Crystal record: Sc3Tl2InS6 (C2/m)

Sc3Tl2InS6 was derived from ScInTe2 (R-3m; itself a constructed crystal) by replacing 66.7% of the In by Tl in an ordered pattern, then replacing Te by S.

Our DFT code relaxed the cell in r2SCAN, with our DFT code's soft PAW datasets, plane waves to 500 eV, Gaussian smearing of 0.02 eV. That geometry also served for the hybrid HSE06 (VASP). A copy was also relaxed with PBEsol (our DFT code).

Computing times, on virtual CPUs of a shared AMD EPYC server
Method | k-points | One run
r2SCAN (our DFT code) | 4×4×3 | 41 s on 1 CPU
r2SCAN (VASP) | 4×4×3 | not given
PBEsol (our DFT code) | 4×4×3 | 28 s on 1 CPU
r2SCAN+rVV10 (our DFT code) | 4×4×3 | 21 s on 1 CPU
HSE06 (VASP) | 3×3×2 | not given
One run is the wall time to compute the 12-atom cell from scratch, at fixed geometry with those k-points, plus any analysis of its bands, orbitals and charges, which differs between methods. Semilocal runs correct the energies, forces and stresses of HSE06 (VASP) for a coarse k-mesh, and a single run's time leaves them out.

Spin-orbit coupling is left out of the properties listed below, though the crystal holds Tl. The formation energy's elemental references include the S8 molecule. The HSE06 k-mesh is coarse, which can put its gap about 0.1 eV off.

The crystal is monoclinic (C2/m). Its primitive cell in POSCAR format:
Sc3Tl2InS6
1.0
0.0001 6.5514 -0.0002
5.6738 3.2758 -0.0005
-1.8908 -1.0917 -7.4536
Sc Tl In S
3 2 1 6
Direct
0.9998 0.0001 0
0.3333 0.3333 0
0.6669 0.6666 0
0 0.5 0.5
0.6667 0.1667 0.5
0.3333 0.8333 0.5
0.6648 0.3985 0.1899
0.0019 0.7299 0.1899
0.3333 0.0615 0.1902
0.0019 0.2682 0.8101
0.3333 0.6052 0.8098
0.6648 0.9367 0.8101

Property | Method and value
Band gap (eV) | r2SCAN gives 0.88, HSE06 gives 1.12, PBEsol gives 0.47
Formation energy (eV/atom) | r2SCAN gives −1.589, PBEsol gives −1.393
Volume per atom (Å³) | r2SCAN gives 23.09, PBEsol gives 22.04
Bulk modulus (GPa) | PBEsol gives 57

In r2SCAN the gap is indirect; the valence edge is mainly S p; the conduction edge is mainly Tl p and In p.

At 0 K, r2SCAN finds it unstable, with imaginary vibration at the zone centre (down to 42i cm⁻¹).